Relaxed structures: amorphous Co77Ta17Ge6

A learned potential made each cell by melting and quenching, and DFT then relaxed it at 0 K.

A cell of the glass, with its volume free (77 Co, 6 Ge and 17 Ta atoms), relaxed in r2SCAN:
100
Lattice="10.6799 0 0 0 10.6799 0 0 0 10.6799" pbc="T T T"
Co 8.58 3.041 0.149
Ge 4.699 5.81 0.179
Co 7.26 8.738 0.187
Co 9.022 5.496 0.341
Co 0.342 2.911 0.444
Ta 9.702 7.998 0.649
Ta 4.432 1.631 0.748
Co 7.021 6.484 0.723
Co 0.632 5.752 0.782
Co 4.679 8.301 0.844
Ta 0.219 0.066 0.979
Co 2.145 1.684 1.343
Co 7.031 1.351 1.41
Ta 6.56 3.947 1.431
Co 2.894 6.165 1.582
Ta 1.915 8.314 1.55
Co 3.978 3.84 1.85
Co 9.147 1.73 1.98
Co 8.495 9.854 2.029
Co 1.678 4.045 2.147
Co 5.892 10.089 2.129
Ta 9.643 4.218 2.415
Co 3.639 10.509 2.369
Co 5.206 6.095 2.455
Ge 6.91 7.935 2.633
Co 0.532 2.065 2.913
Co 9.082 6.793 2.853
Co 5.378 1.885 3.02
Co 10.604 8.674 3.029
Co 0.741 6.211 3.137
Co 1.569 10.436 3.255
Co 7.292 5.513 3.387
Ta 4.189 8.254 3.473
Co 9.965 0.222 3.589
Co 7.562 3.137 3.639
Ta 3.003 2.144 3.74
Ta 7.419 0.656 3.938
Co 5.245 4.023 3.923
Ta 3.17 5.418 3.954
Co 0.889 3.942 4.301
Co 4.938 0.014 4.427
Co 1.958 7.957 4.388
Co 8.591 8.954 4.393
Co 9.583 2.518 4.639
Co 9.291 4.957 4.842
Co 6.203 8.748 4.805
Co 5.579 6.438 4.906
Co 10.304 7.291 4.96
Co 0.95 1.38 5.282
Co 0.278 9.532 5.265
Co 6.841 4.385 5.499
Ta 2.741 10.074 5.485
Co 1.539 5.962 5.673
Co 7.958 6.833 5.719
Co 9.298 0.425 5.773
Ta 5.078 2.036 5.889
Co 2.454 3.433 5.97
Co 7.647 2.245 6.175
Co 4.326 4.763 6.206
Co 7.026 10.427 6.182
Co 0.186 4.075 6.451
Ta 3.752 7.369 6.637
Ge 8.977 8.874 6.825
Co 4.83 10.123 6.836
Co 2.767 1.318 7.007
Co 6.282 8.065 6.964
Co 9.851 2.258 7.12
Ge 10.238 6.244 7.114
Co 1.3 8.057 7.095
Co 8.389 4.588 7.203
Co 6.264 5.818 7.276
Ta 0.492 0.058 7.606
Co 5.997 3.514 7.784
Co 1.981 5.348 7.908
Co 8.555 0.46 8.014
Co 6.339 1.085 7.963
Co 3.546 3.267 8.065
Co 2.757 9.795 8.098
Co 1.219 2.815 8.212
Co 8.127 2.689 8.55
Co 4.293 5.447 8.505
Co 7.074 9.445 8.613
Co 4.266 1.127 8.85
Ta 8.256 6.976 8.813
Ge 4.707 9.063 9.034
Ta 10.118 4.356 9.097
Co 9.549 9.229 9.179
Co 5.836 7.109 9.275
Co 2.912 7.326 9.279
Co 0.371 6.791 9.407
Co 10.103 1.501 9.519
Co 7.122 4.748 9.542
Co 1.999 1.23 9.64
Ge 1.17 9.04 9.692
Co 6.503 2.158 9.988
Co 4.864 3.628 9.987
Ta 2.411 4.17 10.31
Co 5.906 10.584 10.376
Co 8.352 0.216 10.478
Co 3.149 10.109 10.669

A cell of the glass, with its volume free (77 Co, 6 Ge and 17 Ta atoms), relaxed in r2SCAN:
100
Lattice="10.6876 0 0 0 10.6876 0 0 0 10.6876" pbc="T T T"
Co 1.835 5.464 0.05
Ta 5.896 2.725 0.117
Co 4.035 6.259 0.102
Co 8.706 8.564 0.059
Ta 3.224 1.409 0.345
Co 10.26 4.282 0.634
Co 6.886 6.878 0.585
Ta 7.499 0.313 0.697
Co 0.373 1.916 0.796
Co 7.743 4.417 0.808
Co 6.142 9.056 0.968
Co 1.42 10.5 0.955
Ta 2.292 7.775 1.19
Co 5.479 4.956 1.341
Co 9.002 6.396 1.422
Co 1.937 3.558 1.536
Co 9.777 10.339 1.465
Co 3.89 9.751 1.575
Co 10.496 8.139 1.885
Co 8.989 2.315 2.012
Co 4.207 3.164 2.128
Co 3.219 5.438 2.136
Co 5.055 7.244 2.108
Co 5.374 0.88 2.166
Co 0.63 5.745 2.32
Co 8.039 8.501 2.365
Co 2.738 1.253 2.752
Co 7.033 5.987 2.779
Co 8.999 4.66 2.92
Ta 6.674 3.083 2.979
Co 0.142 3.365 3.01
Co 1.79 9.554 3.002
Co 8.158 0.42 3.123
Co 5.885 9.269 3.271
Ta 0.319 0.935 3.432
Co 5 4.944 3.719
Co 3.676 8.093 3.711
Co 9.926 9.393 3.78
Co 9.098 6.979 3.913
Co 0.818 7.656 4.014
Co 3.979 10.479 4.002
Ta 2.379 3.455 4.063
Co 4.598 2.194 4.289
Ge 2.502 6.091 4.286
Co 6.36 0.624 4.463
Co 8.679 2.647 4.45
Co 7.758 9.173 4.736
Co 7.634 4.842 4.87
Ta 6.278 7.041 4.918
Ta 10.68 5.085 5.002
Co 2.348 1.173 5.246
Co 9.045 0.424 5.303
Co 0.056 2.458 5.304
Ta 2.103 9.297 5.502
Co 5.129 9.16 5.705
Co 3.771 7.04 5.945
Co 10.187 8.508 5.927
Co 5.021 5.006 6.029
Ta 6.708 2.805 6.104
Co 4.791 0.852 6.265
Co 2.248 4.891 6.35
Co 0.419 0.338 6.506
Ge 3.801 3.014 6.493
Ge 8.983 6.458 6.452
Co 6.999 10.617 6.569
Co 1.287 7.153 6.697
Co 9.185 4.059 6.86
Co 7.517 8.259 6.864
Co 9.009 1.803 7.188
Ta 1.266 2.718 7.225
Co 6.989 5.339 7.268
Co 2.774 0.196 7.444
Ge 9.063 9.968 7.505
Co 5.46 7.293 7.563
Co 3.267 8.447 7.644
Co 0.98 9.326 8.015
Co 4.966 10.01 8.007
Co 5.388 3.55 8.25
Ta 0.45 5.391 8.291
Ta 3.576 5.614 8.306
Co 9.883 7.773 8.491
Ta 6.784 1.197 8.616
Co 4.044 1.723 8.679
Co 7.719 3.563 8.702
Co 10.151 3.041 8.993
Ge 7.47 7.114 8.959
Co 7.117 9.434 9.111
Co 1.415 1.025 9.166
Co 1.941 7.41 9.247
Co 6.025 5.287 9.63
Co 8.898 5.354 9.571
Ta 9.842 0.41 9.672
Co 2.804 9.772 9.746
Ge 1.677 3.316 9.789
Ta 4.757 8.221 9.861
Co 5.175 0.115 10.308
Co 0.421 8.986 10.292
Co 3.854 3.985 10.428
Co 8.511 2.391 10.5
Co 10.64 6.721 10.581

A cell of the glass, with its volume free (77 Co, 6 Ge and 17 Ta atoms), relaxed in r2SCAN:
100
Lattice="10.6762 0 0 0 10.6762 0 0 0 10.6762" pbc="T T T"
Co 10.59 1.085 0.024
Ta 9.199 6.223 0.339
Co 2.776 6.296 0.304
Ge 3.868 2.467 0.396
Co 7.468 4.28 0.513
Ta 6.46 2.093 0.844
Co 0.785 7.349 0.769
Co 9.383 9.162 0.793
Co 1.023 9.636 0.75
Co 1.465 2.474 0.923
Co 4.797 0.316 0.98
Co 6.593 6.37 1.032
Co 0.834 4.911 1.161
Co 8.482 0.703 1.264
Ta 3.398 8.814 1.255
Ta 6.467 9.312 1.28
Ta 9.574 3.181 1.471
Co 4.426 6.468 1.862
Co 8.187 7.612 2.132
Ta 3.084 4.207 2.22
Co 0.126 0.431 2.314
Co 5.715 4.457 2.316
Ta 2.712 1.003 2.504
Co 10.58 8.326 2.661
Co 8.158 5.166 2.798
Co 2.117 6.772 2.789
Co 4.929 2.072 2.938
Co 10.356 5.938 2.906
Co 7.456 2.949 2.982
Co 8.708 9.785 3.041
Co 6.786 0.594 3.077
Co 0.838 3.078 3.171
Co 1.958 9.327 3.316
Co 4.615 10.147 3.282
Co 9.197 1.365 3.661
Ta 6.252 6.542 3.685
Co 4.039 7.972 3.722
Co 6.65 8.9 3.731
Co 3.918 5.54 4.11
Co 1.515 5.055 4.33
Co 8.821 7.61 4.327
Co 3.099 2.878 4.445
Co 9.363 3.65 4.448
Co 1.183 1.106 4.484
Co 0.752 7.53 4.741
Ta 5.585 3.767 4.827
Ta 10.501 9.831 4.856
Co 5.12 0.961 5.066
Co 7.372 1.971 5.154
Ta 3.015 10.191 5.403
Co 7.523 5.356 5.461
Ge 9.88 5.753 5.46
Co 5.224 8.907 5.548
Ta 7.656 10.238 5.538
Co 2.881 7.135 5.586
Ge 1.012 3.047 5.792
Co 9.631 1.658 5.967
Co 3.272 4.617 6.181
Co 5.113 6.518 6.173
Ge 7.235 7.543 6.207
Co 9.614 7.992 6.58
Co 3.354 2.048 6.671
Co 1.185 5.997 6.722
Co 1.159 0.61 6.838
Co 5.655 2.156 7.028
Ta 7.917 3.475 7.052
Co 5.595 4.568 7.217
Co 10.26 4.198 7.301
Ta 1.273 8.494 7.286
Co 9.771 10.251 7.343
Co 3.795 8.507 7.391
Ge 5.502 10.452 7.421
Co 7.784 1.017 7.731
Co 1.854 3.958 7.892
Co 7.852 9.089 7.972
Co 2.969 10.5 8.123
Co 9.071 6.385 8.169
Co 5.88 7.979 8.213
Co 10.142 1.827 8.251
Ta 3.537 6.156 8.318
Co 4.137 3.487 8.586
Ge 1.938 1.875 8.954
Co 6.48 3.093 9.115
Ta 6.647 5.753 9.084
Co 0.742 10.338 9.081
Co 4.655 1.245 9.174
Ta 0.75 6.004 9.182
Co 8.869 4.353 9.277
Co 10.146 8.324 9.316
Co 2.313 8.361 9.605
Co 8.973 10.429 9.588
Co 4.619 9.495 9.686
Co 6.702 0.164 9.776
Co 0.213 3.494 9.81
Co 8.517 2.132 9.91
Co 2.49 4.233 10.129
Co 7.575 8.018 10.098
Co 4.884 7.282 10.311
Co 2.686 0.263 10.515
Co 4.883 4.758 10.665

A cell of the glass, with its volume free (77 Co, 6 Ge and 17 Ta atoms), relaxed in r2SCAN:
100
Lattice="10.6908 0 0 0 10.6908 0 0 0 10.6908" pbc="T T T"
Co 1.478 6.858 0
Co 7.859 9.371 0.037
Co 3.324 2.12 0.171
Co 7.721 4.926 0.322
Co 10.559 8.946 0.397
Co 5.743 0.822 0.468
Co 9.461 6.671 0.567
Co 7.626 2.241 0.707
Co 5.529 3.313 0.726
Co 2.831 4.621 0.71
Ta 5.026 5.745 1.061
Co 9.187 0.388 1.22
Ge 0.826 0.967 1.306
Ta 2.296 9.267 1.44
Ta 9.735 3.42 1.58
Ta 5.522 8.682 1.572
Co 0.846 5.265 1.662
Ge 7.349 6.674 2.005
Co 8.77 8.616 1.992
Co 2.863 6.937 2.067
Co 7.062 10.545 2.097
Co 4.337 0.204 2.249
Co 1.605 2.998 2.176
Co 0.394 7.519 2.176
Co 3.818 2.721 2.301
Co 7.356 4.081 2.483
Co 5.972 1.944 2.679
Co 0.076 9.855 2.698
Co 9.437 5.775 2.924
Co 8.134 1.793 3.058
Co 2.177 0.474 3.396
Co 5.296 4.17 3.43
Co 5.112 6.708 3.394
Co 10.483 1.666 3.465
Ta 3.006 4.914 3.541
Ge 3.963 8.851 3.644
Co 8.759 10.355 3.708
Co 7.154 8.442 3.769
Co 0.377 4.127 3.883
Co 1.016 6.361 4.095
Co 1.626 8.675 4.187
Co 4.198 1.605 4.287
Co 8.925 3.602 4.256
Co 1.974 2.567 4.434
Ta 9.623 7.99 4.37
Ta 6.214 10.677 4.511
Ta 7.322 5.916 4.61
Ta 6.549 2.948 5.181
Co 8.654 1.33 5.331
Ta 0.169 10.516 5.252
Co 9.702 5.454 5.449
Co 5.682 8.013 5.468
Co 5.209 5.344 5.604
Ta 3.223 7.045 5.608
Co 3.705 3.515 5.696
Co 3.945 9.757 5.771
Co 2.46 0.862 5.896
Co 0.252 2.253 5.942
Co 8.201 9.737 6.111
Ta 1.459 4.657 6.233
Co 0.42 7.255 6.27
Ge 4.798 1.338 6.592
Co 9.015 3.327 6.619
Co 8.549 7.223 6.643
Co 1.884 9.112 6.682
Co 7.476 4.959 6.953
Co 5.956 9.772 7.028
Co 7.091 1.248 7.248
Co 10.193 9.162 7.284
Co 5.551 3.572 7.449
Co 3.781 5.266 7.488
Co 9.35 1.027 7.628
Co 0.902 0.452 7.652
Co 10.094 5.273 7.736
Ta 6.027 6.955 7.694
Co 3.891 8.197 7.828
Ta 2.6 2.464 7.91
Co 1.814 6.782 7.989
Co 3.426 10.643 8.054
Co 0.13 2.993 8.264
Co 7.928 8.76 8.423
Co 5.299 1.558 9.014
Ta 8.022 3.351 9.004
Co 8.271 6.14 8.964
Ge 10.266 7.425 9.041
Co 1.715 4.739 9.08
Ta 1.81 9.056 9.204
Co 6.105 5.045 9.272
Ta 5.582 9.558 9.387
Co 9.864 10.22 9.372
Ge 4.172 3.84 9.5
Co 3.579 6.239 9.524
Co 7.696 0.72 9.561
Co 1.489 0.843 9.793
Co 9.798 1.834 10.072
Co 10.138 4.74 10.08
Co 6.678 7.289 10.312
Co 3.633 10.59 10.483
Co 1.097 3.086 10.561
Co 3.925 8.082 10.565
